Relaxed structures from a DFT study of CO adsorbed on Rh(111) precovered with 4.0 CHC per nm²

They can include metastable forms and reference structures, such as a clean host or a free molecule. Learned potentials proposed many of the starting structures, and made any amorphous part.

A slab (C9H4ORh64), relaxed in rev-vdW-DF2 with the first 32 atoms held:
78
Lattice="10.7803 0 0 -5.3901 9.336 0 0 0 22.5" pbc="T T F"
Rh 0 1.556 6
Rh 2.695 1.556 6
Rh 5.39 1.556 6
Rh 8.085 1.556 6
Rh -1.347 3.89 6
Rh 1.347 3.89 6
Rh 4.043 3.89 6
Rh 6.738 3.89 6
Rh -2.695 6.224 6
Rh 0 6.224 6
Rh 2.695 6.224 6
Rh 5.39 6.224 6
Rh -4.043 8.558 6
Rh -1.348 8.558 6
Rh 1.348 8.558 6
Rh 4.043 8.558 6
Rh 1.347 0.778 8.2
Rh 4.043 0.778 8.2
Rh 6.738 0.778 8.2
Rh 9.433 0.778 8.2
Rh 0 3.112 8.2
Rh 2.695 3.112 8.2
Rh 5.39 3.112 8.2
Rh 8.085 3.112 8.2
Rh -1.347 5.446 8.2
Rh 1.347 5.446 8.2
Rh 4.043 5.446 8.2
Rh 6.738 5.446 8.2
Rh -2.695 7.78 8.2
Rh 0 7.78 8.2
Rh 2.695 7.78 8.2
Rh 5.39 7.78 8.2
Rh -4.038 6.998 10.331
Rh 2.706 0.006 10.359
Rh 5.388 0.008 10.359
Rh 8.075 0.01 10.377
Rh 10.765 0.009 10.353
Rh 4.049 2.324 10.351
Rh 6.722 2.324 10.357
Rh -1.355 2.359 10.374
Rh 1.344 2.357 10.361
Rh -2.684 4.676 10.395
Rh -0.003 4.669 10.416
Rh 2.683 4.659 10.363
Rh 5.397 4.657 10.381
Rh -1.341 6.988 10.389
Rh 1.331 6.991 10.37
Rh 4.029 7.006 10.357
Rh 2.641 1.544 12.545
Rh -0.01 1.566 12.524
Rh 4.016 3.939 12.546
Rh 6.736 3.913 12.548
Rh 2.697 6.22 12.53
Rh -1.395 8.535 12.533
Rh 8.159 1.494 12.573
Rh 5.307 6.173 12.558
Rh 1.427 8.492 12.553
Rh 4.067 8.543 12.642
Rh -4.052 8.668 12.555
Rh -2.737 6.256 12.665
Rh -1.362 3.889 12.763
Rh 1.353 3.872 12.806
Rh -0.015 6.249 12.779
Rh 5.364 1.509 13.377
C 6.674 7.051 13.778
C 7.011 2.417 13.94
C -0.042 8.951 13.924
C 3.726 2.461 13.95
C 5.5 7.723 14.108
C 7.954 3.378 14.238
C -0.001 4.673 14.177
C 2.846 3.48 14.269
C 0.419 7.69 14.259
H 5.114 7.953 15.107
H 8.166 3.844 15.206
H 2.694 3.983 15.23
H 0.772 7.315 15.225
O -0.023 4.679 15.369

A slab (C9H4ORh64), relaxed in rev-vdW-DF2 with the first 32 atoms held:
78
Lattice="10.7803 0 0 -5.3901 9.336 0 0 0 22.5" pbc="T T F"
Rh 0 1.556 6
Rh 2.695 1.556 6
Rh 5.39 1.556 6
Rh 8.085 1.556 6
Rh -1.347 3.89 6
Rh 1.347 3.89 6
Rh 4.043 3.89 6
Rh 6.738 3.89 6
Rh -2.695 6.224 6
Rh 0 6.224 6
Rh 2.695 6.224 6
Rh 5.39 6.224 6
Rh -4.043 8.558 6
Rh -1.348 8.558 6
Rh 1.348 8.558 6
Rh 4.043 8.558 6
Rh 1.347 0.778 8.2
Rh 4.043 0.778 8.2
Rh 6.738 0.778 8.2
Rh 9.433 0.778 8.2
Rh 0 3.112 8.2
Rh 2.695 3.112 8.2
Rh 5.39 3.112 8.2
Rh 8.085 3.112 8.2
Rh -1.347 5.446 8.2
Rh 1.347 5.446 8.2
Rh 4.043 5.446 8.2
Rh 6.738 5.446 8.2
Rh -2.695 7.78 8.2
Rh 0 7.78 8.2
Rh 2.695 7.78 8.2
Rh 5.39 7.78 8.2
Rh 8.075 0.006 10.347
Rh -4.041 7.001 10.333
Rh 2.703 0.014 10.389
Rh 5.395 0.013 10.357
Rh 10.77 0.01 10.356
Rh 4.054 2.327 10.353
Rh 6.729 2.324 10.358
Rh -1.349 2.36 10.368
Rh 1.349 2.352 10.363
Rh -2.689 4.679 10.388
Rh -0.004 4.67 10.408
Rh 2.679 4.658 10.363
Rh 5.381 4.654 10.39
Rh -1.354 6.992 10.388
Rh 1.324 6.99 10.368
Rh 4.029 7.006 10.356
Rh 8.193 1.498 12.546
Rh -0.001 1.571 12.528
Rh 6.744 3.925 12.533
Rh 2.682 6.217 12.529
Rh -1.373 8.536 12.531
Rh 1.453 8.494 12.546
Rh 2.659 1.558 12.587
Rh 4.024 3.921 12.589
Rh 5.287 6.168 12.564
Rh 4.067 8.545 12.639
Rh -4.045 8.677 12.564
Rh 1.31 3.912 12.713
Rh -2.762 6.264 12.664
Rh -1.388 3.889 12.78
Rh -0.019 6.261 12.78
Rh 5.508 1.49 13.38
C 6.642 7.057 13.78
C 7.134 2.458 13.931
C 0.091 8.933 13.93
C 3.91 2.411 13.968
C 5.472 7.735 14.106
C 2.736 3.082 14.201
C -0.012 4.676 14.152
C 7.938 3.531 14.258
C -0.437 7.699 14.257
H 5.079 7.962 15.104
H 2.288 3.333 15.167
H 8.036 4.069 15.206
H -0.853 7.345 15.205
O 0.024 4.655 15.344

A slab (C9H4ORh64), relaxed in rev-vdW-DF2 with the first 32 atoms held:
78
Lattice="10.7803 0 0 -5.3901 9.336 0 0 0 22.5" pbc="T T F"
Rh 0 1.556 6
Rh 2.695 1.556 6
Rh 5.39 1.556 6
Rh 8.085 1.556 6
Rh -1.347 3.89 6
Rh 1.347 3.89 6
Rh 4.043 3.89 6
Rh 6.738 3.89 6
Rh -2.695 6.224 6
Rh 0 6.224 6
Rh 2.695 6.224 6
Rh 5.39 6.224 6
Rh -4.043 8.558 6
Rh -1.348 8.558 6
Rh 1.348 8.558 6
Rh 4.043 8.558 6
Rh 1.347 0.778 8.2
Rh 4.043 0.778 8.2
Rh 6.738 0.778 8.2
Rh 9.433 0.778 8.2
Rh 0 3.112 8.2
Rh 2.695 3.112 8.2
Rh 5.39 3.112 8.2
Rh 8.085 3.112 8.2
Rh -1.347 5.446 8.2
Rh 1.347 5.446 8.2
Rh 4.043 5.446 8.2
Rh 6.738 5.446 8.2
Rh -2.695 7.78 8.2
Rh 0 7.78 8.2
Rh 2.695 7.78 8.2
Rh 5.39 7.78 8.2
Rh 2.7 4.669 10.331
Rh 5.382 0.027 10.371
Rh 8.078 0.02 10.358
Rh 1.342 2.319 10.391
Rh 4.05 2.346 10.39
Rh 6.732 2.339 10.411
Rh 9.415 2.323 10.362
Rh -0.012 4.67 10.357
Rh 5.391 4.663 10.39
Rh 8.066 4.657 10.368
Rh -4.045 7.014 10.359
Rh -1.36 7.003 10.361
Rh 1.332 7.013 10.354
Rh 4.047 7.024 10.375
Rh -5.381 9.33 10.352
Rh -2.708 9.324 10.359
Rh 2.704 1.587 12.539
Rh -1.337 3.867 12.527
Rh -2.604 6.148 12.549
Rh 5.358 6.218 12.534
Rh -1.251 8.493 12.549
Rh 1.334 8.57 12.526
Rh -0.014 1.596 12.579
Rh 1.264 3.839 12.565
Rh 0.028 6.207 12.636
Rh 2.694 6.342 12.558
Rh 3.993 8.565 12.576
Rh 8.057 1.567 12.72
Rh 4.003 3.936 12.661
Rh 5.352 1.557 12.78
Rh 6.724 3.918 12.774
Rh -3.959 8.499 13.381
C 2.636 4.726 13.779
C 3.074 0.104 13.94
C 6.715 6.607 13.928
C 10.634 0.121 13.951
C 1.456 5.388 14.105
C 9.41 0.688 14.209
C 6.726 2.334 14.155
C 3.893 1.17 14.259
C 7.166 5.342 14.258
H 1.062 5.614 15.103
H 8.942 0.866 15.183
H 4.005 1.703 15.208
H 7.526 4.962 15.22
O 6.761 2.312 15.347

A slab (C9H4ORh64), relaxed in rev-vdW-DF2 with the first 32 atoms held:
78
Lattice="10.7803 0 0 -5.3901 9.336 0 0 0 22.5" pbc="T T F"
Rh 0 1.556 6
Rh 2.695 1.556 6
Rh 5.39 1.556 6
Rh 8.085 1.556 6
Rh -1.347 3.89 6
Rh 1.347 3.89 6
Rh 4.043 3.89 6
Rh 6.738 3.89 6
Rh -2.695 6.224 6
Rh 0 6.224 6
Rh 2.695 6.224 6
Rh 5.39 6.224 6
Rh -4.043 8.558 6
Rh -1.348 8.558 6
Rh 1.348 8.558 6
Rh 4.043 8.558 6
Rh 1.347 0.778 8.2
Rh 4.043 0.778 8.2
Rh 6.738 0.778 8.2
Rh 9.433 0.778 8.2
Rh 0 3.112 8.2
Rh 2.695 3.112 8.2
Rh 5.39 3.112 8.2
Rh 8.085 3.112 8.2
Rh -1.347 5.446 8.2
Rh 1.347 5.446 8.2
Rh 4.043 5.446 8.2
Rh 6.738 5.446 8.2
Rh -2.695 7.78 8.2
Rh 0 7.78 8.2
Rh 2.695 7.78 8.2
Rh 5.39 7.78 8.2
Rh 1.329 6.994 10.348
Rh 6.731 6.99 10.334
Rh 5.382 0.013 10.393
Rh 1.354 2.348 10.358
Rh 4.049 2.334 10.353
Rh 6.726 2.332 10.35
Rh -1.35 2.353 10.357
Rh 0 4.649 10.42
Rh -2.689 4.674 10.391
Rh 2.679 4.669 10.375
Rh 5.382 4.667 10.385
Rh -1.353 6.999 10.384
Rh 4.02 6.995 10.38
Rh -2.676 9.323 10.373
Rh 2.687 9.327 10.363
Rh 5.378 9.334 10.351
Rh -0.004 1.548 12.515
Rh 2.653 1.497 12.537
Rh 8.179 1.493 12.542
Rh 6.756 3.959 12.519
Rh 3.974 3.983 12.551
Rh -0.123 6.139 12.585
Rh 5.286 6.192 12.588
Rh 2.624 6.253 12.632
Rh -1.291 8.541 12.617
Rh -4.037 8.646 12.56
Rh 4.082 8.561 12.623
Rh 1.366 8.663 12.559
Rh -2.743 6.26 12.66
Rh 5.382 1.645 12.947
Rh -1.385 3.836 12.912
Rh 1.339 3.811 12.912
C 6.996 2.392 13.836
C 1.254 7.033 13.76
C 6.698 7.054 13.812
C 3.788 2.385 13.869
C 5.507 7.694 14.124
C 0.118 7.76 14.098
C 2.953 3.405 14.293
C 7.804 3.427 14.278
C -0.014 3.894 14.382
H 5.08 7.916 15.108
H -0.246 8.027 15.096
H 2.839 3.868 15.277
H 7.877 3.895 15.264
O -0.016 3.934 15.562
